Relaxed structures from a DFT study of a regular O atom near the interface of amorphous HfO2 on amorphous InGaZnO4

They can include metastable forms and reference structures, such as a clean host or a free molecule. Learned potentials proposed many of the starting structures, and made any amorphous part.

A reaction's end (Ga20HHf40In20O160Zn20, charge +1), relaxed in r2SCAN:
261
Lattice="11 0 0 0 11 0 0 0 26.3517" pbc="T T T"
O 7.881 1.054 0.051
O 6.056 8.402 0.105
In 1.722 9.321 0.241
O 4.374 5.714 0.437
O 5.183 0.089 0.462
Ga 0.864 4.345 0.717
O 3.439 8.274 0.669
In 9.539 2.164 0.901
O 10.371 5.601 0.88
Zn 5.234 2.03 0.999
O 0.21 7.969 1.121
O 7.628 9.79 1.531
Zn 6.976 7.506 1.6
O 7.179 5.435 1.692
In 4.841 9.576 1.825
O 0.741 10.305 1.849
In 1.882 1.051 1.914
In 9.695 9.571 1.865
O 0.74 2.845 1.977
O 1.839 5.37 1.988
Zn 7.268 0.607 2.071
O 3.657 2.163 2.196
Ga 8.994 5.521 2.235
In 3.638 6.606 2.213
O 8.787 7.468 2.301
O 6.625 2.431 2.351
Ga 0.654 6.779 2.477
O 9.257 0.863 2.65
O 9.223 3.671 2.643
O 5.359 7.757 2.787
O 3.2 10.455 2.832
Zn 2.953 3.784 2.899
Zn 6.192 4.216 2.907
O 1.988 7.836 3.131
O 5.845 10.869 3.4
O 4.508 4.892 3.467
O 10.457 5.941 3.64
Ga 1.614 9.625 3.581
Zn 4.23 0.948 3.715
In 0.102 3.854 3.789
Zn 8.147 2.459 3.85
O 10.334 9.302 3.93
O 1.223 0.63 4.097
O 7.663 5.998 4.529
In 9.121 7.614 4.518
In 10.191 0.389 4.599
O 1.992 4.003 4.586
In 5.787 7.194 4.759
Ga 6.834 10.389 4.846
O 6.771 3.278 5.029
O 3.67 6.826 4.957
O 7.29 8.662 4.991
O 8.167 0.688 5.23
O 10.19 2.648 5.194
O 3.739 1.745 5.394
O 2.064 9.446 5.441
In 3.646 4.81 5.555
Ga 7.265 4.819 5.887
In 2.021 0.637 6.09
Zn 5.429 2.171 6.066
Ga 2.996 8.02 6.131
O 5.973 0.095 6.337
O 5.638 5.605 6.323
O 9.915 7.535 6.475
O 10.959 10.757 6.502
O 4.756 8.474 6.722
Zn 0.387 8.816 6.767
Ga 10.628 3.071 6.938
Ga 7.735 0.987 7.084
O 0.073 4.782 7.423
O 8.338 4.902 7.389
O 1.819 7.454 7.412
Ga 4.875 10.146 7.477
O 0.993 1.939 7.606
O 3.275 4.503 7.581
Ga 9.761 6.112 7.579
O 6.459 2.256 7.706
Zn 5.555 6.965 7.728
O 3.143 10.742 7.711
O 9.188 2.179 7.763
Zn 1.739 5.627 8.084
O 8.454 10.609 8.08
In 10.396 0.412 8.445
O 7.201 7.263 8.687
O 0.59 9.555 8.842
In 7.798 3.477 8.918
O 5.742 10.405 9.059
Zn 2.02 2.292 9.156
In 7.568 9.184 9.249
Ga 4.197 4.537 9.257
O 4.514 6.443 9.264
O 10.259 6.688 9.324
Ga 2.373 10.008 9.251
Zn 5.499 1.398 9.428
O 3.93 2.679 9.547
O 6.096 4.474 10.014
O 3.633 8.907 9.996
O 2.394 5.407 10.103
Ga 10.9 8.344 10.067
O 2.15 0.476 10.288
O 7.172 1.969 10.276
O 10.078 0.939 10.418
Ga 3.152 7.145 10.536
O 9.042 3.973 10.565
In 6.33 6.588 10.551
O 9.274 9.032 10.608
Ga 9.638 5.697 10.766
O 1.326 2.764 10.938
O 1.384 7.898 11.084
O 6.501 8.769 11.091
Ga 4.932 9.847 11.072
In 8.286 0.636 11.348
O 5.068 0.677 11.308
Zn 0.641 0.609 11.55
In 3.388 1.839 11.559
Ga 1.701 4.417 11.616
O 8.186 6.42 11.624
Zn 6.723 3.316 11.698
O 0.003 5.237 11.911
O 4.543 6.747 11.885
O 3.489 3.918 12.128
In 9.848 3.217 12.412
In 8.562 8.432 12.54
O 0.28 9.955 12.564
O 4.248 9.413 12.757
O 7.91 2.152 12.892
Ga 4.458 5.22 12.88
Ga 1.045 8.328 12.96
O 8.098 10.497 13.031
O 6.178 4.511 13.142
O 10.77 1.562 13.19
O 2.648 1.021 13.32
O 10.384 7.498 13.429
O 2.004 6.688 13.457
Zn 5.507 8.225 13.465
O 1.19 3.917 13.575
Zn 7.759 5.769 13.681
O 7.209 7.606 13.847
Zn 10.214 10.729 13.908
O 9.398 4.583 13.977
Hf 0.232 5.697 14.111
Zn 3.294 10.327 14.096
Hf 1.422 2.127 14.443
Hf 7.415 0.972 14.626
O 4.255 5.515 14.713
O 1.869 8.862 14.715
O 5.652 2.257 15.084
Hf 2.978 7.119 15.262
O 4.685 8.217 15.312
Hf 5.672 4.239 15.393
O 8.958 10.873 15.397
O 0.665 0.334 15.489
O 7.356 5.186 15.646
O 8.43 2.347 15.723
O 6.059 10.829 15.718
O 2.873 2.593 15.845
O 1.652 5.618 15.838
O 0.085 2.793 15.922
O 10.209 6.018 15.916
O 3.314 10.729 16.027
H 10.25 7.854 16.06
Hf 9.185 4.252 16.18
Hf 4.529 1.261 16.527
Hf 10.008 1.137 16.575
Hf 1.431 9.827 16.637
Hf 5.823 9.03 16.761
O 7.505 8.038 16.916
O 10.652 8.256 16.86
O 2.319 7.861 17.12
O 5.391 4.294 17.334
Hf 1.763 3.329 17.466
Hf 0.641 6.355 17.48
O 10.888 4.332 17.652
O 10.489 10.56 17.815
O 8.303 4.617 17.944
O 5.06 7.399 17.894
O 5.842 1.479 18.033
Hf 6.72 6.093 18.15
Hf 8.954 8.781 18.183
O 9.325 1.964 18.296
O 3.464 2.294 18.269
O 2.293 10.282 18.331
O 2.091 5.157 18.549
O 5.095 9.922 18.502
O 7.916 10.404 18.545
O 1.016 1.941 18.616
Hf 3.537 8.502 19.019
Hf 5.208 3.223 19.158
O 8.074 7.195 19.215
Hf 9.807 3.769 19.296
O 10.568 6.159 19.291
Hf 9.689 0.42 19.645
Hf 2.552 0.843 19.692
O 5.827 5.292 19.7
O 1.638 7.776 19.658
Hf 6.295 0.263 19.762
O 9.979 8.944 19.945
O 6.832 2.501 20.167
O 4.546 1.273 20.372
Hf 1.369 5.778 20.399
O 8.616 4.772 20.523
O 0.523 0.164 20.602
O 2.985 9.922 20.61
O 0.407 4.045 20.698
O 4.247 7.594 20.653
O 9.698 2.198 20.756
O 4.153 3.833 20.791
O 8.112 0.16 20.902
Hf 9.241 6.675 20.919
Hf 0.784 9.125 21.051
O 2.256 2.013 21.378
O 5.977 9.93 21.439
Hf 4.662 5.721 21.602
Hf 7.522 3.544 21.748
O 0.152 7.018 21.74
Hf 0.373 2.252 21.888
O 7.91 7.832 21.859
O 2.537 5.935 21.994
Hf 4.113 2.338 22.329
O 6.505 5.208 22.281
Hf 4.173 9.227 22.263
Hf 7.894 9.783 22.395
O 10.081 9.557 22.549
O 2.072 8.686 22.598
O 4.018 0.225 22.836
O 8.948 5.635 22.848
O 6.148 2.423 22.872
O 5.082 7.387 23.085
O 4.143 4.294 23.213
O 8.705 2.897 23.258
O 0.601 0.823 23.444
O 0.403 3.413 23.518
Hf 1.522 6.967 23.474
Hf 7.242 6.727 23.564
O 8.513 0.114 23.999
O 7.247 8.764 24.11
O 3.253 2.12 24.292
Hf 9.676 4.426 24.356
Hf 10.393 10.419 24.372
O 3.957 9.266 24.504
O 6.115 0.307 24.561
Hf 7.301 1.996 24.585
O 0.082 6.024 24.6
O 2.945 6.343 24.704
Hf 4.117 0.242 24.871
O 5.886 5.84 24.885
O 0.609 8.625 24.882
Hf 1.194 2.063 25.006
Hf 3.995 4.35 25.185
O 8.482 6.345 25.252
Hf 4.578 7.421 25.326
O 8.223 3.611 25.612
O 5.559 3.061 25.724
Hf 7.264 10.026 25.791
O 10.787 0.801 25.911
O 10.733 3.341 25.919
Hf 10.144 7.278 25.873
O 9.294 9.252 25.898
O 2.25 3.692 26.007
O 2.374 0.39 26.11
Zn 6.841 4.834 26.25

A reaction's end (Ga20HHf40In20O160Zn20, charge +1), relaxed in HSE06:
261
Lattice="11 0 0 0 11 0 0 0 26.3517" pbc="T T T"
O 7.914 1.087 0.052
O 6.059 8.424 0.11
In 1.715 9.331 0.25
O 4.352 5.739 0.431
O 5.194 0.098 0.479
Ga 0.845 4.333 0.716
O 3.431 8.295 0.663
In 9.593 2.11 0.932
O 10.378 5.606 0.865
Zn 5.226 2.038 1.016
O 0.191 7.975 1.126
O 7.673 9.803 1.509
Zn 6.964 7.477 1.585
O 7.181 5.415 1.68
In 4.844 9.573 1.816
In 1.887 1.038 1.925
In 9.701 9.53 1.88
O 0.74 10.298 1.861
O 0.735 2.825 1.975
O 1.831 5.362 1.979
Zn 7.271 0.606 2.067
O 3.639 2.155 2.211
Ga 8.996 5.507 2.212
In 3.626 6.613 2.199
O 8.77 7.446 2.307
O 6.602 2.417 2.389
Ga 0.646 6.768 2.465
O 9.234 3.668 2.632
O 9.253 0.875 2.68
O 5.346 7.751 2.773
O 3.207 10.445 2.821
Zn 2.956 3.79 2.899
Zn 6.199 4.217 2.925
O 1.983 7.827 3.109
O 5.857 10.839 3.398
O 4.503 4.904 3.467
O 10.456 5.927 3.624
Ga 1.639 9.616 3.573
Zn 4.244 0.931 3.711
In 0.1 3.849 3.787
Zn 8.159 2.453 3.852
O 10.29 9.284 3.932
O 1.219 0.601 4.102
O 7.648 5.98 4.532
In 9.099 7.59 4.516
In 10.192 0.36 4.603
O 1.988 4.013 4.579
In 5.781 7.175 4.736
Ga 6.838 10.368 4.851
O 6.782 3.268 5.046
O 3.674 6.844 4.953
O 7.27 8.635 4.984
O 8.176 0.653 5.246
O 10.203 2.637 5.187
O 3.746 1.691 5.403
O 2.062 9.431 5.427
In 3.623 4.845 5.544
Ga 7.251 4.814 5.898
In 2.022 0.61 6.087
Zn 5.438 2.15 6.067
Ga 2.998 8.025 6.136
O 5.98 0.074 6.34
O 5.628 5.612 6.307
O 9.905 7.492 6.46
O 10.958 10.732 6.5
O 4.743 8.472 6.734
Zn 0.373 8.785 6.753
Ga 10.631 3.04 6.935
Ga 7.737 0.963 7.09
O 0.063 4.753 7.425
O 8.32 4.889 7.402
O 1.808 7.43 7.383
Ga 4.872 10.14 7.479
O 0.994 1.911 7.593
O 3.284 4.513 7.562
Ga 9.756 6.081 7.577
O 6.471 2.231 7.714
Zn 5.545 6.962 7.726
O 3.134 10.712 7.704
O 9.192 2.159 7.765
Zn 1.732 5.61 8.077
O 8.449 10.59 8.091
In 10.39 0.379 8.432
O 7.177 7.274 8.698
O 0.588 9.53 8.842
In 7.8 3.451 8.922
Zn 2.027 2.262 9.144
O 5.738 10.394 9.056
Ga 4.196 4.534 9.247
O 4.506 6.431 9.266
O 10.24 6.658 9.324
In 7.559 9.18 9.263
Ga 2.366 9.995 9.251
Zn 5.501 1.389 9.438
O 3.929 2.685 9.539
O 6.101 4.475 10.003
O 3.617 8.9 10.012
O 2.387 5.402 10.1
Ga 10.895 8.314 10.056
O 2.149 0.469 10.274
O 7.171 1.962 10.29
O 10.077 0.899 10.396
In 6.319 6.588 10.544
Ga 3.15 7.133 10.54
O 9.015 3.956 10.597
O 9.272 8.995 10.601
Ga 9.617 5.682 10.773
O 1.343 2.752 10.929
O 1.374 7.883 11.079
O 6.491 8.767 11.089
Ga 4.923 9.841 11.076
O 5.034 0.671 11.294
In 8.31 0.67 11.363
Zn 0.639 0.614 11.538
In 3.377 1.845 11.548
Ga 1.693 4.406 11.604
O 8.167 6.414 11.62
Zn 6.74 3.343 11.693
O 10.992 5.22 11.905
O 4.538 6.732 11.877
O 3.476 3.917 12.135
In 9.838 3.238 12.452
In 8.56 8.435 12.523
O 0.296 9.963 12.567
O 4.261 9.42 12.768
O 7.913 2.163 12.901
Ga 4.448 5.217 12.882
Ga 1.034 8.33 12.95
O 8.117 10.506 13.015
O 10.769 1.581 13.181
O 6.165 4.515 13.153
O 2.647 1.04 13.312
O 10.379 7.5 13.409
O 1.996 6.704 13.46
Zn 5.519 8.246 13.486
O 1.178 3.924 13.577
Zn 7.745 5.786 13.687
O 7.226 7.63 13.84
Zn 10.221 10.743 13.901
O 9.396 4.603 13.986
Hf 0.235 5.708 14.105
Zn 3.278 10.341 14.084
Hf 1.424 2.134 14.443
Hf 7.418 0.983 14.635
O 4.251 5.524 14.711
O 1.867 8.871 14.718
O 5.656 2.27 15.109
Hf 2.974 7.136 15.26
O 4.691 8.217 15.327
Hf 5.666 4.252 15.401
O 8.955 10.891 15.39
O 0.664 0.341 15.482
O 7.354 5.187 15.642
O 8.442 2.358 15.72
O 6.06 10.839 15.724
O 2.872 2.596 15.849
O 1.652 5.639 15.831
O 0.098 2.795 15.931
O 10.215 6.025 15.911
O 3.309 10.745 16.023
H 10.241 7.837 16.081
Hf 9.18 4.266 16.18
Hf 4.532 1.265 16.54
Hf 10.012 1.143 16.57
Hf 1.444 9.839 16.636
Hf 5.826 9.036 16.774
O 7.502 8.037 16.937
O 10.643 8.251 16.87
O 2.313 7.873 17.119
O 5.404 4.32 17.345
Hf 1.762 3.331 17.469
Hf 0.64 6.356 17.472
O 10.887 4.339 17.651
O 10.498 10.567 17.8
O 8.307 4.629 17.942
O 5.068 7.418 17.911
O 5.846 1.493 18.045
Hf 6.72 6.102 18.168
Hf 8.957 8.781 18.192
O 9.333 1.958 18.29
O 3.472 2.305 18.267
O 2.304 10.289 18.335
O 2.082 5.165 18.545
O 5.096 9.939 18.5
O 7.921 10.405 18.547
O 1.03 1.953 18.628
Hf 3.541 8.518 19.033
Hf 5.213 3.231 19.166
O 8.085 7.204 19.232
Hf 9.813 3.754 19.291
O 10.576 6.181 19.292
Hf 9.705 0.408 19.642
Hf 2.559 0.851 19.698
O 5.828 5.3 19.712
O 1.651 7.786 19.669
Hf 6.305 0.277 19.765
O 9.99 8.998 19.94
O 6.832 2.515 20.185
O 4.551 1.285 20.374
Hf 1.362 5.788 20.393
O 8.623 4.762 20.512
O 0.545 0.171 20.604
O 2.996 9.932 20.615
O 9.732 2.184 20.733
O 0.398 4.057 20.702
O 4.25 7.608 20.665
O 4.167 3.84 20.802
O 8.121 0.163 20.898
Hf 9.241 6.658 20.922
Hf 0.792 9.134 21.052
O 2.266 2.023 21.385
O 5.992 9.938 21.439
Hf 4.655 5.732 21.614
O 0.151 7.028 21.735
Hf 7.515 3.574 21.759
Hf 0.38 2.256 21.888
O 7.938 7.835 21.874
O 2.531 5.94 21.987
Hf 4.121 2.347 22.336
O 6.497 5.233 22.289
Hf 4.185 9.239 22.267
Hf 7.905 9.786 22.389
O 2.079 8.693 22.596
O 10.092 9.566 22.553
O 4.04 0.24 22.847
O 8.929 5.611 22.834
O 6.16 2.448 22.892
O 5.082 7.401 23.088
O 8.735 2.881 23.218
O 4.137 4.299 23.219
O 0.599 0.832 23.448
O 0.411 3.41 23.526
Hf 1.528 6.975 23.464
Hf 7.238 6.742 23.571
O 8.518 0.12 24
O 7.239 8.786 24.102
O 3.25 2.122 24.301
Hf 9.681 4.426 24.335
Hf 10.402 10.418 24.372
O 3.971 9.283 24.498
O 6.125 0.332 24.587
Hf 7.34 1.994 24.565
O 0.084 6.031 24.578
O 2.948 6.36 24.696
Hf 4.128 0.252 24.881
O 5.883 5.872 24.895
O 0.624 8.633 24.89
Hf 1.196 2.065 25.005
Hf 3.974 4.371 25.186
O 8.497 6.384 25.227
Hf 4.575 7.441 25.326
O 8.184 3.655 25.519
O 5.525 3.103 25.766
Hf 7.282 10.037 25.787
O 10.811 0.785 25.916
O 10.702 3.323 25.927
Hf 10.155 7.284 25.855
O 9.305 9.25 25.871
O 2.226 3.704 25.996
O 2.384 0.385 26.123
Zn 6.797 4.8 26.247

A reaction's end (Ga20HHf40In20O160Zn20, charge +1), relaxed in HSE06:
261
Lattice="11 0 0 0 11 0 0 0 26.3517" pbc="T T T"
O 7.912 1.093 0.048
O 6.066 8.429 0.112
In 1.723 9.331 0.255
O 4.374 5.736 0.432
O 5.198 0.098 0.473
Ga 0.857 4.336 0.713
O 3.442 8.295 0.66
In 9.591 2.12 0.92
O 10.39 5.612 0.874
Zn 5.233 2.038 1.006
O 0.197 7.979 1.128
O 7.68 9.809 1.508
Zn 6.971 7.482 1.585
O 7.19 5.421 1.678
In 4.851 9.576 1.814
In 1.891 1.042 1.921
In 9.707 9.534 1.879
O 0.745 10.302 1.863
O 0.747 2.832 1.976
O 1.844 5.368 1.974
Zn 7.277 0.611 2.065
O 3.647 2.158 2.207
Ga 9.004 5.512 2.215
In 3.634 6.617 2.192
O 8.776 7.45 2.311
O 6.604 2.422 2.385
Ga 0.653 6.769 2.465
O 9.24 3.672 2.631
O 9.256 0.886 2.679
O 5.352 7.753 2.773
O 3.212 10.448 2.819
Zn 2.961 3.793 2.895
Zn 6.198 4.223 2.91
O 1.99 7.83 3.108
O 5.862 10.844 3.397
O 4.509 4.908 3.467
O 10.464 5.93 3.627
Ga 1.644 9.62 3.572
Zn 4.246 0.935 3.708
Zn 8.16 2.458 3.846
In 0.105 3.849 3.786
O 10.292 9.289 3.933
O 1.223 0.604 4.103
O 7.653 5.981 4.535
In 9.102 7.594 4.516
In 10.194 0.366 4.6
O 1.994 4.014 4.577
In 5.785 7.173 4.734
Ga 6.839 10.369 4.851
O 6.789 3.263 5.05
O 3.679 6.845 4.957
O 7.271 8.636 4.986
O 8.178 0.651 5.247
O 10.21 2.64 5.189
O 3.749 1.69 5.404
O 2.064 9.434 5.429
In 3.627 4.845 5.543
Ga 7.253 4.812 5.898
In 2.023 0.612 6.088
Zn 5.441 2.15 6.066
Ga 3 8.027 6.138
O 5.981 0.073 6.341
O 5.63 5.61 6.309
O 9.906 7.495 6.461
O 10.959 10.735 6.499
O 4.741 8.473 6.743
Zn 0.375 8.788 6.749
Ga 10.633 3.041 6.936
Ga 7.736 0.964 7.089
O 0.064 4.754 7.428
O 8.32 4.891 7.406
O 1.808 7.433 7.384
Ga 4.871 10.143 7.482
O 0.994 1.911 7.598
O 3.285 4.513 7.563
Ga 9.757 6.081 7.575
O 6.469 2.231 7.716
Zn 5.54 6.959 7.727
O 3.132 10.714 7.711
O 9.192 2.161 7.765
Zn 1.734 5.612 8.075
O 8.445 10.592 8.095
In 10.387 0.379 8.43
O 7.17 7.276 8.704
O 0.586 9.534 8.841
In 7.8 3.45 8.923
O 5.733 10.396 9.063
Zn 2.024 2.256 9.153
Ga 4.193 4.532 9.247
O 4.5 6.43 9.27
O 10.236 6.659 9.325
In 7.548 9.184 9.263
Ga 2.364 9.995 9.257
Zn 5.495 1.389 9.442
O 3.924 2.685 9.548
O 6.098 4.474 10.002
O 3.615 8.901 10.025
O 2.381 5.403 10.104
Ga 10.887 8.319 10.051
O 2.147 0.466 10.285
O 7.165 1.965 10.29
O 10.075 0.898 10.395
In 6.311 6.585 10.546
Ga 3.144 7.133 10.547
O 9.021 3.952 10.601
O 9.262 8.996 10.597
Ga 9.615 5.68 10.769
O 1.334 2.748 10.939
O 1.367 7.896 11.074
O 6.484 8.76 11.097
Ga 4.917 9.841 11.092
O 5.032 0.672 11.304
In 8.312 0.681 11.364
Zn 0.632 0.621 11.544
In 3.371 1.839 11.561
Ga 1.694 4.402 11.603
O 8.163 6.402 11.624
Zn 6.725 3.343 11.69
O 10.993 5.22 11.907
O 4.535 6.732 11.883
O 3.47 3.913 12.136
In 9.835 3.245 12.468
In 8.545 8.444 12.512
O 0.273 9.965 12.564
O 4.259 9.425 12.787
O 7.915 2.182 12.898
Ga 4.427 5.219 12.892
Ga 1.034 8.343 12.944
O 8.064 10.512 13.003
O 10.761 1.582 13.193
O 6.147 4.518 13.151
O 2.63 1.04 13.324
O 2.006 6.704 13.417
O 10.371 7.496 13.385
Zn 5.534 8.252 13.489
O 1.177 3.932 13.597
Zn 7.724 5.76 13.663
O 7.242 7.617 13.845
Zn 10.242 10.736 13.93
O 9.429 4.611 14.029
Hf 0.245 5.741 14.072
Zn 3.279 10.344 14.117
Hf 1.411 2.131 14.46
Hf 7.388 0.963 14.614
O 4.211 5.503 14.725
O 1.852 8.864 14.717
O 5.627 2.267 15.09
Hf 2.978 7.163 15.241
O 4.72 8.2 15.325
Hf 5.65 4.243 15.41
O 8.937 10.893 15.372
O 0.641 0.32 15.511
O 7.357 5.159 15.621
O 8.393 2.349 15.725
O 6.06 10.833 15.71
O 1.507 5.781 15.803
H 9.421 6.916 15.786
O 2.842 2.633 15.858
O 0.06 2.782 15.936
O 10.038 6.189 15.94
O 3.31 10.749 16.032
Hf 9.153 4.196 16.199
Hf 4.501 1.262 16.533
Hf 9.98 1.14 16.565
Hf 1.353 9.776 16.691
Hf 5.875 9.026 16.763
O 7.605 8.121 16.879
O 2.442 7.877 17.127
O 10.826 8.307 17.148
O 5.396 4.293 17.351
Hf 1.737 3.368 17.483
O 10.88 4.445 17.552
Hf 0.681 6.508 17.556
O 8.305 4.635 17.936
O 5.152 7.411 17.911
O 10.466 10.64 17.852
O 5.82 1.47 18.039
Hf 6.734 6.087 18.22
Hf 9.054 8.806 18.174
O 9.352 2.067 18.261
O 3.443 2.285 18.259
O 2.26 10.302 18.34
O 2.11 5.163 18.55
O 5.119 9.918 18.496
O 7.976 10.456 18.584
O 1.001 2.051 18.7
Hf 3.564 8.522 19.017
Hf 5.189 3.204 19.165
O 8.114 7.207 19.189
Hf 9.873 3.865 19.29
O 10.597 6.093 19.333
Hf 9.652 0.523 19.634
O 1.64 7.748 19.609
Hf 2.539 0.862 19.697
O 5.835 5.268 19.735
Hf 6.306 0.266 19.762
O 9.984 8.847 20
O 6.818 2.491 20.162
O 4.534 1.28 20.365
Hf 1.412 5.774 20.422
O 8.627 4.807 20.508
O 0.48 0.175 20.596
O 4.245 7.588 20.643
O 2.985 9.921 20.595
O 9.689 2.278 20.735
O 0.447 4.058 20.736
O 4.142 3.833 20.8
O 8.122 0.199 20.934
Hf 9.268 6.725 20.914
Hf 0.779 9.128 21.036
O 2.255 1.992 21.405
O 5.99 9.934 21.424
Hf 4.679 5.716 21.629
Hf 7.548 3.548 21.716
O 0.195 7.024 21.741
Hf 0.368 2.261 21.889
O 7.906 7.842 21.86
O 2.565 5.947 22.019
Hf 4.125 2.337 22.334
O 6.527 5.206 22.294
Hf 4.183 9.232 22.255
Hf 7.905 9.789 22.392
O 2.079 8.704 22.583
O 10.088 9.549 22.564
O 4.046 0.228 22.839
O 8.971 5.659 22.838
O 6.173 2.438 22.866
O 5.092 7.394 23.072
O 8.74 2.896 23.217
O 4.158 4.288 23.222
O 0.591 0.834 23.448
O 0.418 3.41 23.527
Hf 1.54 6.992 23.476
Hf 7.258 6.735 23.558
O 8.522 0.121 24.006
O 7.248 8.783 24.105
O 3.255 2.109 24.295
Hf 9.688 4.439 24.329
Hf 10.404 10.418 24.373
O 3.978 9.273 24.486
O 6.128 0.335 24.58
Hf 7.334 2.007 24.557
O 0.104 6.033 24.591
O 2.964 6.362 24.705
Hf 4.132 0.244 24.874
O 5.896 5.876 24.889
O 0.636 8.635 24.892
Hf 1.201 2.065 25.002
Hf 3.986 4.375 25.188
O 8.508 6.375 25.234
Hf 4.593 7.443 25.321
O 8.198 3.655 25.521
O 5.54 3.101 25.752
Hf 7.29 10.044 25.784
O 10.816 0.791 25.92
O 10.713 3.332 25.925
Hf 10.163 7.284 25.858
O 9.313 9.251 25.875
O 2.24 3.701 25.995
O 2.39 0.379 26.12
Zn 6.819 4.814 26.239
